Relaxed surfaces of LiNb2O4 (Pnnm)

Miller indices refer to the conventional cell with roughly a = 5.2 Å, b = 10.7 Å, c = 3.0 Å. A slab's termination, or an adsorbate's site, needn't be the most stable one. Unless it was free, the lattice is the bulk crystal's, which may come from another functional.

A (010) slab (4 Li, 8 Nb and 16 O atoms), relaxed in RPBE:
28
Lattice="5.9433 0 0 2.9749 5.1451 0 0 0 25.6571" pbc="T T F"
Li 0.035 0.02 7.795
O 5.996 1.687 8.827
O 4.461 4.346 8.827
O 3.048 1.758 8.937
O 7.549 4.355 8.863
Nb 6.003 3.463 10.016
Nb 1.561 0.9 10.09
Nb 4.519 0.911 10.157
Nb 3.051 3.456 10.157
O 6.052 1.793 11.304
O 4.582 4.342 11.304
O 2.988 1.724 11.412
O 7.431 4.287 11.368
Li 7.417 2.596 12.829
Li 5.96 5.121 12.829
O 1.471 0.848 14.245
O 5.946 3.43 14.289
O 4.35 0.779 14.354
O 2.852 3.376 14.354
Nb 5.883 1.662 15.5
Nb 4.384 4.262 15.5
Nb 2.898 1.672 15.567
Nb 7.374 4.254 15.641
O 1.411 0.814 16.72
O 4.407 0.886 16.83
O 2.973 3.372 16.83
O 5.828 3.362 16.794
Li 4.425 2.553 17.862

A (010) slab with H added as an adsorbate (1 H, 12 Li, 24 Nb and 48 O atoms), relaxed in RPBE with the first 45 atoms held:
85
Lattice="0.0066 10.2902 0 -8.9116 5.1451 0 0 0 25.6571" pbc="T T F"
Li -8.877 5.165 6.545
Li -2.934 5.165 6.545
Li -5.902 10.31 6.545
O -7.425 4.346 7.577
O -1.482 4.346 7.577
O -4.337 4.355 7.613
O -8.859 6.832 7.577
O -2.916 6.832 7.577
O -7.306 9.5 7.613
O -4.45 9.491 7.577
O -1.362 9.5 7.613
O -5.884 11.977 7.577
O -2.896 1.758 7.687
O -5.864 6.903 7.687
O -8.832 12.049 7.687
Nb -5.883 3.463 8.766
Nb -7.351 6.046 8.84
Nb -1.408 6.046 8.84
Nb -8.851 8.609 8.766
Nb -2.908 8.609 8.766
Nb -4.376 11.191 8.84
Nb -1.424 0.911 8.907
Nb -2.893 3.456 8.907
Nb -4.393 6.056 8.907
Nb -5.861 8.601 8.907
Nb -7.361 11.201 8.907
Nb -8.829 13.746 8.907
O -7.305 4.342 10.054
O -4.455 4.287 10.118
O -1.361 4.342 10.054
O -8.803 6.938 10.054
O -2.86 6.938 10.054
O -7.424 9.432 10.118
O -1.48 9.432 10.118
O -4.33 9.487 10.054
O -5.828 12.083 10.054
O -2.955 1.724 10.162
O -5.923 6.869 10.162
O -8.891 12.014 10.162
Li -4.47 2.596 11.579
Li -5.926 5.121 11.579
Li -7.438 7.742 11.579
Li -1.495 7.742 11.579
Li -8.894 10.266 11.579
Li -2.951 10.266 11.579
O -5.931 3.436 13.03
O -0.005 3.434 13.029
O -7.439 5.995 12.982
O -2.966 8.567 13.029
O -4.464 11.14 12.982
O -3.084 3.384 13.094
O -4.551 5.926 13.094
O -1.506 5.989 13.076
O -6.069 8.527 13.092
O -0.119 8.519 13.089
O -7.533 11.068 13.089
O -1.586 11.059 13.092
Nb -0.061 1.654 14.241
Nb -1.555 4.21 14.247
Nb -3.071 6.837 14.247
Nb -4.535 9.409 14.241
Nb -5.99 11.963 14.241
Nb -7.483 14.551 14.241
Nb -6.016 6.824 14.306
Nb -0.019 6.847 14.304
Nb -3.034 11.957 14.306
Nb -4.504 4.259 14.384
Nb -7.483 9.403 14.38
Nb -1.536 9.396 14.38
O -0.121 3.36 15.549
O -7.501 5.959 15.468
O -3.089 8.504 15.549
O -4.526 11.104 15.468
O -6.032 13.664 15.54
O -2.962 3.371 15.588
O -4.501 6.039 15.588
O -1.559 5.958 15.599
O -5.961 8.529 15.574
O -7.475 11.18 15.582
O -1.53 11.151 15.574
O -8.905 13.658 15.582
Li -1.513 2.483 16.582
H -1.599 5.935 16.564
Li -4.544 7.738 16.582
Li -7.406 12.871 16.582

A (010) slab with Cl added as an adsorbate (1 Cl, 12 Li, 24 Nb and 48 O atoms), relaxed in RPBE with the first 45 atoms held:
85
Lattice="0.0066 10.2902 0 -8.9116 5.1451 0 0 0 25.6571" pbc="T T F"
Li -8.877 5.165 6.545
Li -2.934 5.165 6.545
Li -5.902 10.31 6.545
O -7.425 4.346 7.577
O -1.482 4.346 7.577
O -4.337 4.355 7.613
O -8.859 6.832 7.577
O -2.916 6.832 7.577
O -7.306 9.5 7.613
O -4.45 9.491 7.577
O -1.362 9.5 7.613
O -5.884 11.977 7.577
O -2.896 1.758 7.687
O -5.864 6.903 7.687
O -8.832 12.049 7.687
Nb -5.883 3.463 8.766
Nb -7.351 6.046 8.84
Nb -1.408 6.046 8.84
Nb -8.851 8.609 8.766
Nb -2.908 8.609 8.766
Nb -4.376 11.191 8.84
Nb -1.424 0.911 8.907
Nb -2.893 3.456 8.907
Nb -4.393 6.056 8.907
Nb -5.861 8.601 8.907
Nb -7.361 11.201 8.907
Nb -8.829 13.746 8.907
O -7.305 4.342 10.054
O -4.455 4.287 10.118
O -1.361 4.342 10.054
O -8.803 6.938 10.054
O -2.86 6.938 10.054
O -7.424 9.432 10.118
O -1.48 9.432 10.118
O -4.33 9.487 10.054
O -5.828 12.083 10.054
O -2.955 1.724 10.162
O -5.923 6.869 10.162
O -8.891 12.014 10.162
Li -4.47 2.596 11.579
Li -5.926 5.121 11.579
Li -7.438 7.742 11.579
Li -1.495 7.742 11.579
Li -8.894 10.266 11.579
Li -2.951 10.266 11.579
O -1.498 6 12.891
O -8.906 8.578 13.026
O -2.969 8.588 13.026
O -3.132 3.359 13.086
O -4.604 5.91 13.086
O -7.462 5.993 13.08
O -6.048 8.507 13.131
O -0.133 8.535 13.101
O -7.534 11.061 13.102
O -4.484 11.133 13.08
O -1.6 11.099 13.131
O -5.975 13.704 13.074
Nb -1.589 4.229 14.134
Nb -3.078 6.811 14.134
Nb -0.063 6.83 14.235
Nb -0.072 1.667 14.328
Nb -4.536 9.406 14.328
Nb -6.016 11.955 14.33
Nb -7.511 14.546 14.33
Nb -4.56 4.235 14.393
Nb -6.026 6.819 14.398
Nb -7.462 9.375 14.394
Nb -1.557 9.44 14.393
Nb -3.051 11.962 14.398
O -1.598 5.944 15.382
O -2.946 3.481 15.541
O -0.182 3.488 15.505
O -7.517 5.962 15.538
O -4.405 6.009 15.541
O -3.016 8.4 15.505
O -4.54 11.102 15.538
O -6.039 13.669 15.543
O -0.079 8.433 15.567
O -5.987 8.544 15.571
O -1.537 11.132 15.571
O -7.595 11.158 15.567
Li -1.466 4.249 16.911
Li -3.001 6.908 16.91
Li -8.587 12.199 17.044
Cl -1.356 6.085 18.444

A (010) slab with Cl added as an adsorbate (1 Cl, 12 Li, 24 Nb and 48 O atoms), relaxed in RPBE with the first 45 atoms held:
85
Lattice="0.0066 10.2902 0 -8.9116 5.1451 0 0 0 25.6571" pbc="T T F"
Li -8.877 5.165 6.545
Li -2.934 5.165 6.545
Li -5.902 10.31 6.545
O -7.425 4.346 7.577
O -1.482 4.346 7.577
O -4.337 4.355 7.613
O -8.859 6.832 7.577
O -2.916 6.832 7.577
O -7.306 9.5 7.613
O -4.45 9.491 7.577
O -1.362 9.5 7.613
O -5.884 11.977 7.577
O -2.896 1.758 7.687
O -5.864 6.903 7.687
O -8.832 12.049 7.687
Nb -5.883 3.463 8.766
Nb -7.351 6.046 8.84
Nb -1.408 6.046 8.84
Nb -8.851 8.609 8.766
Nb -2.908 8.609 8.766
Nb -4.376 11.191 8.84
Nb -1.424 0.911 8.907
Nb -2.893 3.456 8.907
Nb -4.393 6.056 8.907
Nb -5.861 8.601 8.907
Nb -7.361 11.201 8.907
Nb -8.829 13.746 8.907
O -7.305 4.342 10.054
O -4.455 4.287 10.118
O -1.361 4.342 10.054
O -8.803 6.938 10.054
O -2.86 6.938 10.054
O -7.424 9.432 10.118
O -1.48 9.432 10.118
O -4.33 9.487 10.054
O -5.828 12.083 10.054
O -2.955 1.724 10.162
O -5.923 6.869 10.162
O -8.891 12.014 10.162
Li -4.47 2.596 11.579
Li -5.926 5.121 11.579
Li -7.438 7.742 11.579
Li -1.495 7.742 11.579
Li -8.894 10.266 11.579
Li -2.951 10.266 11.579
O -1.5 5.992 12.934
O -0.009 3.432 13.029
O -7.468 5.991 13.043
O -2.97 8.565 13.029
O -4.481 11.117 13.043
O -5.976 13.696 13.045
O -3.14 3.35 13.081
O -4.608 5.895 13.081
O -6.062 8.505 13.116
O -0.134 8.497 13.099
O -7.559 11.066 13.099
O -1.602 11.075 13.116
Nb -1.606 4.216 14.163
Nb -3.091 6.79 14.163
Nb -0.08 1.667 14.31
Nb -0.089 6.806 14.291
Nb -4.534 9.387 14.31
Nb -6.016 11.925 14.267
Nb -7.53 14.548 14.267
Nb -4.567 4.223 14.381
Nb -6.036 6.82 14.374
Nb -7.476 9.365 14.393
Nb -1.565 9.42 14.393
Nb -3.047 11.941 14.374
O -1.609 5.93 15.412
O -2.986 3.443 15.536
O -0.186 3.465 15.504
O -7.52 5.928 15.502
O -4.451 5.982 15.536
O -3.031 8.395 15.504
O -4.562 11.103 15.502
O -6.089 13.631 15.544
O -5.989 8.538 15.553
O -0.024 8.465 15.562
O -1.537 11.122 15.553
O -7.532 11.178 15.562
Li -7.505 12.814 16.723
Li -1.664 4.128 17.018
Li -3.196 6.784 17.018
Cl -2.235 5.568 18.659

A (010) slab with Cl added as an adsorbate (1 Cl, 12 Li, 24 Nb and 48 O atoms), relaxed in RPBE with the first 45 atoms held:
85
Lattice="0.0066 10.2902 0 -8.9116 5.1451 0 0 0 25.6571" pbc="T T F"
Li -8.877 5.165 6.545
Li -2.934 5.165 6.545
Li -5.902 10.31 6.545
O -7.425 4.346 7.577
O -1.482 4.346 7.577
O -4.337 4.355 7.613
O -8.859 6.832 7.577
O -2.916 6.832 7.577
O -7.306 9.5 7.613
O -4.45 9.491 7.577
O -1.362 9.5 7.613
O -5.884 11.977 7.577
O -2.896 1.758 7.687
O -5.864 6.903 7.687
O -8.832 12.049 7.687
Nb -5.883 3.463 8.766
Nb -7.351 6.046 8.84
Nb -1.408 6.046 8.84
Nb -8.851 8.609 8.766
Nb -2.908 8.609 8.766
Nb -4.376 11.191 8.84
Nb -1.424 0.911 8.907
Nb -2.893 3.456 8.907
Nb -4.393 6.056 8.907
Nb -5.861 8.601 8.907
Nb -7.361 11.201 8.907
Nb -8.829 13.746 8.907
O -7.305 4.342 10.054
O -4.455 4.287 10.118
O -1.361 4.342 10.054
O -8.803 6.938 10.054
O -2.86 6.938 10.054
O -7.424 9.432 10.118
O -1.48 9.432 10.118
O -4.33 9.487 10.054
O -5.828 12.083 10.054
O -2.955 1.724 10.162
O -5.923 6.869 10.162
O -8.891 12.014 10.162
Li -4.47 2.596 11.579
Li -5.926 5.121 11.579
Li -7.438 7.742 11.579
Li -1.495 7.742 11.579
Li -8.894 10.266 11.579
Li -2.951 10.266 11.579
O -5.919 3.472 13.042
O -7.404 6.015 12.993
O -1.456 5.996 13.038
O -8.862 8.573 13.042
O -2.964 8.576 13.044
O -4.443 11.174 13.038
O -3.018 3.382 13.096
O -4.532 5.946 13.066
O -6.026 8.536 13.066
O -0.093 8.538 13.095
O -7.488 11.129 13.096
O -1.56 11.082 13.095
Nb -5.948 6.855 14.24
Nb -0.076 1.666 14.253
Nb -4.43 4.248 14.336
Nb -1.504 4.265 14.312
Nb -2.986 6.819 14.269
Nb -4.497 9.437 14.269
Nb -7.444 9.474 14.336
Nb -5.966 11.998 14.312
Nb -7.501 14.536 14.253
Nb -0.027 6.848 14.371
Nb -1.529 9.404 14.383
Nb -2.99 11.985 14.371
O -2.979 3.437 15.535
O -5.992 3.534 15.528
O -7.405 6.014 15.497
O -4.536 6.018 15.545
O -1.537 5.97 15.5
O -8.845 8.479 15.528
O -5.966 8.496 15.545
O -3.093 8.502 15.542
O 0.002 8.593 15.53
O -7.421 11.136 15.535
O -4.506 11.117 15.5
O -1.465 11.136 15.53
Li -6.034 5.072 16.877
Li -7.535 7.673 16.877
Li -4.48 7.702 16.871
Cl -6.011 6.819 18.453

A (010) slab (12 Li, 24 Nb and 48 O atoms), relaxed in RPBE with the first 45 atoms held:
84
Lattice="0.0066 10.2902 0 -8.9116 5.1451 0 0 0 25.6571" pbc="T T F"
Li -8.877 5.165 6.545
Li -2.934 5.165 6.545
Li -5.902 10.31 6.545
O -7.425 4.346 7.577
O -1.482 4.346 7.577
O -4.337 4.355 7.613
O -8.859 6.832 7.577
O -2.916 6.832 7.577
O -7.306 9.5 7.613
O -4.45 9.491 7.577
O -1.362 9.5 7.613
O -5.884 11.977 7.577
O -2.896 1.758 7.687
O -5.864 6.903 7.687
O -8.832 12.049 7.687
Nb -5.883 3.463 8.766
Nb -7.351 6.046 8.84
Nb -1.408 6.046 8.84
Nb -8.851 8.609 8.766
Nb -2.908 8.609 8.766
Nb -4.376 11.191 8.84
Nb -1.424 0.911 8.907
Nb -2.893 3.456 8.907
Nb -4.393 6.056 8.907
Nb -5.861 8.601 8.907
Nb -7.361 11.201 8.907
Nb -8.829 13.746 8.907
O -7.305 4.342 10.054
O -4.455 4.287 10.118
O -1.361 4.342 10.054
O -8.803 6.938 10.054
O -2.86 6.938 10.054
O -7.424 9.432 10.118
O -1.48 9.432 10.118
O -4.33 9.487 10.054
O -5.828 12.083 10.054
O -2.955 1.724 10.162
O -5.923 6.869 10.162
O -8.891 12.014 10.162
Li -4.47 2.596 11.579
Li -5.926 5.121 11.579
Li -7.438 7.742 11.579
Li -1.495 7.742 11.579
Li -8.894 10.266 11.579
Li -2.951 10.266 11.579
O -5.94 3.441 13.035
O 0.002 3.441 13.034
O -7.44 6.004 12.99
O -1.497 6.004 12.99
O -2.965 8.586 13.034
O -4.466 11.15 12.99
O -3.091 3.386 13.099
O -4.561 5.935 13.099
O -6.058 8.531 13.098
O -0.115 8.532 13.098
O -7.528 11.08 13.098
O -1.586 11.081 13.098
Nb -0.059 1.672 14.245
Nb -1.559 4.273 14.246
Nb -3.027 6.817 14.246
Nb -4.527 9.418 14.245
Nb -5.997 11.962 14.245
Nb -7.497 14.562 14.245
Nb -6.013 6.828 14.312
Nb -0.069 6.828 14.311
Nb -3.038 11.973 14.312
Nb -4.511 4.265 14.386
Nb -7.48 9.41 14.386
Nb -1.537 9.41 14.386
O -0.114 3.374 15.539
O -7.5 5.97 15.465
O -1.556 5.97 15.466
O -3.082 8.518 15.539
O -4.525 11.115 15.465
O -6.051 13.663 15.54
O -1.537 0.898 15.575
O -2.97 3.381 15.576
O -4.505 6.042 15.576
O -5.937 8.526 15.575
O 0.005 8.527 15.576
O -7.473 11.186 15.576
Li -1.513 2.563 16.608
Li -4.482 7.711 16.608
Li -7.453 12.854 16.608

A (010) slab (4 Li, 8 Nb and 16 O atoms, net moment 1.2 μB), relaxed in r2SCAN:
28
Lattice="5.8848 0 0 2.9602 5.086 0 0 0 25.2454" pbc="T T F"
Li 0.036 0.021 7.701
O 5.947 1.657 8.739
O 4.423 4.306 8.739
O 3.036 1.746 8.833
O 7.509 4.318 8.776
Nb 5.961 3.428 9.916
Nb 1.567 0.901 9.98
Nb 4.469 0.91 10.054
Nb 3.035 3.405 10.054
O 6.008 1.767 11.189
O 4.549 4.304 11.189
O 2.973 1.71 11.295
O 7.38 4.244 11.253
Li 7.346 2.576 12.623
Li 5.921 5.053 12.623
O 1.449 0.833 13.95
O 5.887 3.385 13.993
O 4.299 0.776 14.056
O 2.834 3.325 14.056
Nb 5.838 1.633 15.192
Nb 4.348 4.224 15.192
Nb 2.855 1.642 15.266
Nb 7.306 4.201 15.33
O 1.387 0.797 16.412
O 4.36 0.886 16.506
O 2.959 3.323 16.506
O 5.759 3.311 16.47
Li 4.387 2.522 17.544

A (010) slab (2 Li, 4 Nb and 8 O atoms, net moment 0.7 μB), relaxed in r2SCAN with the first 7 atoms held:
14
Lattice="2.9335 0 0 0 5.1015 0 0 0 23.8995" pbc="T T F"
O 0 1.54 9.841
O 1.467 4.229 9.931
Li 0 0 11.277
O 1.467 0.873 12.623
O 0 3.562 12.713
Nb 0 1.809 13.824
Nb 1.467 4.36 13.962
O 0 1.623 7.447
O 1.467 4.158 7.507
Nb 1.467 0.762 8.585
Nb 0 3.262 8.686
O 1.467 1.007 15.138
O 0 3.439 15.26
Li 1.467 2.59 16.081
